Relaxed structures from a DFT study of Rh(acac)2 adsorbed on Rh(111) precovered with 23.5 B per nm²

They can include metastable forms and reference structures, such as a clean host or a free molecule. Learned potentials proposed many of the starting structures, and made any amorphous part.

A slab (B37C10H14O4Rh101), relaxed in rev-vdW-DF2 with the first 50 atoms held:
166
Lattice="13.4753 0 0 -6.7377 11.67 0 0 0 27.5" pbc="T T F"
Rh 0 1.556 6
Rh 2.695 1.556 6
Rh 5.39 1.556 6
Rh 8.085 1.556 6
Rh 10.78 1.556 6
Rh -1.347 3.89 6
Rh 1.348 3.89 6
Rh 4.043 3.89 6
Rh 6.738 3.89 6
Rh 9.433 3.89 6
Rh -2.695 6.224 6
Rh 0 6.224 6
Rh 2.695 6.224 6
Rh 5.39 6.224 6
Rh 8.085 6.224 6
Rh -4.043 8.558 6
Rh -1.347 8.558 6
Rh 1.348 8.558 6
Rh 4.043 8.558 6
Rh 6.738 8.558 6
Rh -5.39 10.892 6
Rh -2.695 10.892 6
Rh 0 10.892 6
Rh 2.695 10.892 6
Rh 5.39 10.892 6
Rh 1.348 0.778 8.2
Rh 4.043 0.778 8.2
Rh 6.738 0.778 8.2
Rh 9.433 0.778 8.2
Rh 12.128 0.778 8.2
Rh 0 3.112 8.2
Rh 2.695 3.112 8.2
Rh 5.39 3.112 8.2
Rh 8.085 3.112 8.2
Rh 10.78 3.112 8.2
Rh -1.347 5.446 8.2
Rh 1.348 5.446 8.2
Rh 4.043 5.446 8.2
Rh 6.738 5.446 8.2
Rh 9.433 5.446 8.2
Rh -2.695 7.78 8.2
Rh 0 7.78 8.2
Rh 2.695 7.78 8.2
Rh 5.39 7.78 8.2
Rh 8.085 7.78 8.2
Rh -4.043 10.114 8.2
Rh -1.347 10.114 8.2
Rh 1.348 10.114 8.2
Rh 4.043 10.114 8.2
Rh 6.738 10.114 8.2
Rh 8.1 0.007 10.349
Rh 2.684 4.664 10.348
Rh 4.046 6.987 10.349
Rh -5.377 9.336 10.339
Rh -0.001 9.325 10.325
Rh 2.701 9.331 10.334
Rh 5.385 9.345 10.329
Rh 6.727 11.642 10.333
Rh 2.694 0.004 10.394
Rh 5.378 0.004 10.365
Rh 10.78 0.022 10.38
Rh 1.344 2.334 10.358
Rh 4.035 2.334 10.368
Rh 6.749 2.329 10.414
Rh 9.416 2.359 10.416
Rh 12.112 2.35 10.368
Rh -0.011 4.668 10.389
Rh 5.386 4.673 10.363
Rh 8.08 4.672 10.391
Rh 10.759 4.674 10.392
Rh -4.032 6.993 10.395
Rh -1.356 7.006 10.372
Rh 1.342 6.996 10.354
Rh 6.725 6.993 10.374
Rh -2.673 9.341 10.428
Rh -0.023 1.503 12.471
Rh 4.048 3.934 12.546
Rh 4.014 8.488 12.527
Rh 6.714 8.59 12.516
Rh 0.013 10.949 12.479
Rh 0.012 6.21 12.566
Rh 2.698 6.229 12.611
Rh 1.392 8.534 12.559
Rh -4.038 8.597 12.58
Rh -5.418 10.885 12.604
Rh 10.756 1.55 12.697
Rh 5.432 1.63 12.738
Rh 8.113 1.552 12.691
Rh 6.686 3.897 12.704
Rh 9.351 3.897 12.726
Rh 8.048 6.339 12.682
Rh 2.727 10.851 12.702
Rh 5.404 10.868 12.683
Rh 2.699 1.544 12.808
Rh -1.401 3.869 12.762
Rh 1.303 3.862 12.785
Rh 5.341 6.248 12.771
Rh -2.727 6.298 12.808
Rh -1.336 8.628 12.815
Rh -2.688 10.922 12.8
B -0.175 2.895 13.99
B 0.134 9.575 13.986
B 2.789 4.695 14.103
B 7.934 4.86 14.075
B 10.656 4.634 14.222
B -1.318 5.414 14.239
B 1.391 5.63 14.236
B 7.957 8.046 14.171
B 6.711 0.348 14.274
B 1.537 0.435 14.33
B 9.87 0.5 14.342
B 5.515 4.686 14.308
B 4.966 9.188 14.257
B 3.123 9.325 14.299
B 11.745 0.595 14.368
B 6.057 7.91 14.402
B -2.794 8.074 14.412
B 4.19 10.724 14.41
B 1.306 10.84 14.352
B 3.386 0.374 14.497
B 5.074 0.412 14.458
B 4.158 2.007 14.453
B 2.625 2.989 14.491
B -1.396 7.183 14.474
B 0.263 7.938 14.457
B -4.312 10.598 14.466
B -0.164 1.216 14.642
B 5.849 2.924 14.596
B 1.208 2.161 14.728
B -4.153 8.956 14.734
B 8.257 0.877 14.833
B 0.003 6.309 14.829
B 1.52 9.107 14.77
B 9.297 3.961 14.882
B 5.541 6.297 15.023
B 7.275 6.79 14.991
B 4.121 3.7 15.106
O 6.649 2.692 15.768
Rh 7.117 5.048 15.931
C 7.905 1.939 16.001
H 10.022 2.232 15.994
O 4.449 6.589 15.98
C 9.146 2.903 16.064
C 3.615 5.791 16.548
C 3.828 4.319 16.642
H 2.251 7.404 16.841
H 2.88 3.861 16.961
H 6.857 0.511 17.248
C 7.696 1.217 17.332
C 9.315 3.737 17.286
C 2.538 6.458 17.323
H 1.662 5.808 17.435
O 8.589 4.732 17.48
H 8.601 0.646 17.593
H 11.378 3.517 17.691
C 4.869 3.995 17.67
O 5.913 4.654 17.786
H 4.398 1.933 17.934
H 7.48 1.932 18.143
C 10.425 3.436 18.242
H 2.93 6.693 18.332
H 10.356 2.396 18.596
C 4.587 2.821 18.561
H 3.672 2.998 19.148
H 10.421 4.136 19.085
H 5.431 2.634 19.232

A slab (B37C10H14O4Rh101), relaxed in rev-vdW-DF2 with the first 50 atoms held:
166
Lattice="13.4753 0 0 -6.7377 11.67 0 0 0 27.5" pbc="T T F"
Rh 0 1.556 6
Rh 2.695 1.556 6
Rh 5.39 1.556 6
Rh 8.085 1.556 6
Rh 10.78 1.556 6
Rh -1.347 3.89 6
Rh 1.348 3.89 6
Rh 4.043 3.89 6
Rh 6.738 3.89 6
Rh 9.433 3.89 6
Rh -2.695 6.224 6
Rh 0 6.224 6
Rh 2.695 6.224 6
Rh 5.39 6.224 6
Rh 8.085 6.224 6
Rh -4.043 8.558 6
Rh -1.347 8.558 6
Rh 1.348 8.558 6
Rh 4.043 8.558 6
Rh 6.738 8.558 6
Rh -5.39 10.892 6
Rh -2.695 10.892 6
Rh 0 10.892 6
Rh 2.695 10.892 6
Rh 5.39 10.892 6
Rh 1.348 0.778 8.2
Rh 4.043 0.778 8.2
Rh 6.738 0.778 8.2
Rh 9.433 0.778 8.2
Rh 12.128 0.778 8.2
Rh 0 3.112 8.2
Rh 2.695 3.112 8.2
Rh 5.39 3.112 8.2
Rh 8.085 3.112 8.2
Rh 10.78 3.112 8.2
Rh -1.347 5.446 8.2
Rh 1.348 5.446 8.2
Rh 4.043 5.446 8.2
Rh 6.738 5.446 8.2
Rh 9.433 5.446 8.2
Rh -2.695 7.78 8.2
Rh 0 7.78 8.2
Rh 2.695 7.78 8.2
Rh 5.39 7.78 8.2
Rh 8.085 7.78 8.2
Rh -4.043 10.114 8.2
Rh -1.347 10.114 8.2
Rh 1.348 10.114 8.2
Rh 4.043 10.114 8.2
Rh 6.738 10.114 8.2
Rh 5.362 0.008 10.335
Rh 13.455 0.025 10.327
Rh 6.76 2.346 10.348
Rh 1.365 7.017 10.336
Rh 5.386 9.337 10.331
Rh 8.084 9.316 10.346
Rh 2.684 0.004 10.387
Rh 10.757 0.007 10.374
Rh 1.346 2.337 10.378
Rh 4.029 2.337 10.351
Rh 9.423 2.329 10.368
Rh 12.12 2.342 10.378
Rh 0.005 4.648 10.354
Rh 2.691 4.671 10.372
Rh 5.393 4.67 10.375
Rh 8.096 4.662 10.412
Rh 10.77 4.667 10.384
Rh -4.043 7.001 10.398
Rh -1.358 7.002 10.379
Rh 4.051 7.01 10.395
Rh 6.736 6.989 10.367
Rh -2.665 9.33 10.424
Rh -0.004 9.322 10.386
Rh 2.693 9.339 10.4
Rh 1.335 11.664 10.383
Rh -0.023 1.528 12.539
Rh 5.405 1.569 12.48
Rh 4.036 3.918 12.521
Rh 0.045 6.215 12.477
Rh -5.464 10.835 12.467
Rh 8.091 1.581 12.627
Rh 8.101 6.196 12.62
Rh 2.723 6.275 12.626
Rh 3.985 8.554 12.596
Rh -0.115 10.898 12.564
Rh 5.374 10.944 12.561
Rh 10.735 1.569 12.669
Rh -1.364 3.854 12.682
Rh 6.759 3.887 12.701
Rh 9.449 3.862 12.652
Rh -3.939 8.504 12.705
Rh 6.769 8.524 12.651
Rh 1.37 8.608 12.686
Rh 1.324 3.867 12.843
Rh -2.638 6.237 12.815
Rh 5.38 6.209 12.751
Rh -2.803 10.83 12.824
Rh 2.652 10.885 12.822
Rh 2.682 1.532 12.945
Rh -1.274 8.57 12.956
B 4.324 0.661 14.031
B 5.423 9.422 13.956
B 2.671 4.773 14.227
B 0.983 7.185 14.164
B 8.226 9.071 14.201
B 1.241 0.58 14.322
B 6.988 0.625 14.271
B 11.882 0.651 14.305
B -2.474 4.795 14.344
B 9.365 5.194 14.328
B -0.984 6.181 14.287
B -2.645 7.72 14.295
B 5.539 7.767 14.341
B 0.919 10.615 14.264
B -0.18 3.161 14.364
B 5.676 3.188 14.443
B 0.745 5.338 14.383
B 4.278 10.577 14.356
B -4.837 10.803 14.409
B 10.229 0.441 14.523
B 8.626 0.467 14.46
B 4.21 2.283 14.467
B 5.749 4.847 14.451
B 7.439 7.613 14.512
B -3.61 9.716 14.519
B -0.186 1.448 14.732
B 5.686 1.522 14.722
B 1.262 2.256 14.688
B 2.681 3.058 14.703
B 4.128 3.973 14.691
B 7.971 5.954 14.719
B -0.564 9.712 14.71
B -0.853 4.579 14.808
B 2.207 6.235 14.835
B 6.324 6.37 14.81
B 4.219 8.807 14.878
B 1.14 8.956 14.927
Rh -0.452 7.7 15.568
O -2.712 7.858 15.698
H -1.914 11.207 15.786
C -2.906 9.341 15.891
C -1.575 10.165 15.929
O 2.039 9.15 15.97
C 2.895 6.856 16.15
C 3.244 8.387 16.095
H 3.857 6.35 16.343
H -4.702 8.962 17.023
C -3.748 9.494 17.144
C 1.928 6.431 17.232
O 0.699 6.604 17.176
C -0.859 10.077 17.234
H -3.97 10.559 17.316
C 3.89 8.838 17.413
H 4.126 9.91 17.366
H 6.532 0.398 17.539
O -0.342 8.998 17.547
H 4.819 8.28 17.599
H 2.896 4.688 17.952
H -3.225 9.083 18.022
C -0.742 11.286 18.107
H 4.999 0.026 18.334
H 3.193 8.677 18.251
C 2.481 5.623 18.37
H 3.319 6.153 18.846
H -0.198 11.054 19.029
H 1.7 5.385 19.101

A slab (B37Rh100), relaxed in rev-vdW-DF2 with the first 50 atoms held:
137
Lattice="13.4753 0 0 -6.7377 11.67 0 0 0 27.5" pbc="T T F"
Rh 0 1.556 6
Rh 2.695 1.556 6
Rh 5.39 1.556 6
Rh 8.085 1.556 6
Rh 10.78 1.556 6
Rh -1.347 3.89 6
Rh 1.348 3.89 6
Rh 4.043 3.89 6
Rh 6.738 3.89 6
Rh 9.433 3.89 6
Rh -2.695 6.224 6
Rh 0 6.224 6
Rh 2.695 6.224 6
Rh 5.39 6.224 6
Rh 8.085 6.224 6
Rh -4.043 8.558 6
Rh -1.347 8.558 6
Rh 1.348 8.558 6
Rh 4.043 8.558 6
Rh 6.738 8.558 6
Rh -5.39 10.892 6
Rh -2.695 10.892 6
Rh 0 10.892 6
Rh 2.695 10.892 6
Rh 5.39 10.892 6
Rh 1.348 0.778 8.2
Rh 4.043 0.778 8.2
Rh 6.738 0.778 8.2
Rh 9.433 0.778 8.2
Rh 12.128 0.778 8.2
Rh 0 3.112 8.2
Rh 2.695 3.112 8.2
Rh 5.39 3.112 8.2
Rh 8.085 3.112 8.2
Rh 10.78 3.112 8.2
Rh -1.347 5.446 8.2
Rh 1.348 5.446 8.2
Rh 4.043 5.446 8.2
Rh 6.738 5.446 8.2
Rh 9.433 5.446 8.2
Rh -2.695 7.78 8.2
Rh 0 7.78 8.2
Rh 2.695 7.78 8.2
Rh 5.39 7.78 8.2
Rh 8.085 7.78 8.2
Rh -4.043 10.114 8.2
Rh -1.347 10.114 8.2
Rh 1.348 10.114 8.2
Rh 4.043 10.114 8.2
Rh 6.738 10.114 8.2
Rh 5.354 0.024 10.332
Rh 8.108 0.008 10.333
Rh 6.709 6.99 10.338
Rh -0.002 9.339 10.327
Rh 5.374 9.332 10.32
Rh 8.072 9.351 10.317
Rh 0.006 0.001 10.352
Rh 2.697 0.006 10.447
Rh 10.768 0.004 10.372
Rh -1.335 2.33 10.372
Rh 1.353 2.336 10.39
Rh 4.033 2.33 10.369
Rh 6.756 2.348 10.372
Rh 9.43 2.329 10.364
Rh 0.002 4.664 10.379
Rh 2.678 4.662 10.39
Rh 5.382 4.666 10.391
Rh 8.078 4.659 10.369
Rh 10.772 4.66 10.374
Rh -1.356 7 10.421
Rh 1.342 7.007 10.381
Rh 4.039 6.999 10.403
Rh 9.431 6.988 10.36
Rh 2.7 9.337 10.384
Rh -2.68 9.354 10.388
Rh -0.052 10.952 12.431
Rh 0.009 1.497 12.54
Rh 5.412 1.582 12.533
Rh 4.022 3.896 12.547
Rh -4.058 8.513 12.483
Rh 6.753 8.518 12.542
Rh 8.111 1.555 12.626
Rh -1.365 3.823 12.632
Rh 9.425 3.818 12.603
Rh 8.063 6.198 12.557
Rh 2.696 6.254 12.643
Rh 3.992 8.537 12.614
Rh 1.371 8.587 12.594
Rh -5.425 10.825 12.635
Rh 5.386 10.928 12.569
Rh 10.76 1.547 12.653
Rh 0.055 6.208 12.689
Rh 6.758 3.906 12.774
Rh 5.334 6.208 12.761
Rh -1.279 8.508 12.773
Rh 2.672 10.868 12.801
Rh 1.337 3.795 12.893
Rh -2.775 6.255 12.882
Rh 2.757 1.404 13.041
Rh -2.699 10.675 13.395
B 5.476 9.368 13.895
B -1.348 5.531 14.055
B -2.775 7.926 14.096
B -0.866 10.075 14.125
B 6.976 0.632 14.244
B 2.728 4.811 14.238
B 9.046 5.125 14.247
B 8.159 8.939 14.177
B 11.896 0.58 14.316
B 4.489 0.658 14.279
B 10.633 4.516 14.323
B 7.34 7.495 14.349
B 0.885 10.589 14.261
B -0.158 3.002 14.401
B 4.278 10.6 14.435
B 1.394 0.344 14.492
B 8.621 0.375 14.461
B 10.226 0.512 14.479
B 4.269 2.316 14.46
B 0.169 4.865 14.516
B 5.782 4.896 14.5
B 1.014 7.485 14.461
B 0.335 8.948 14.495
B 5.712 3.252 14.584
B 7.536 5.721 14.588
B 1.506 5.956 14.566
B -3.641 9.185 14.635
B -4.591 10.554 14.604
B -0.107 1.267 14.735
B 1.329 2.098 14.679
B 2.69 3.033 14.658
B 4.132 3.995 14.731
B 5.08 7.757 14.659
B 5.776 1.62 14.837
B -1.315 4.1 14.9
B 6.076 6.478 14.886
B 4.25 9.063 14.989
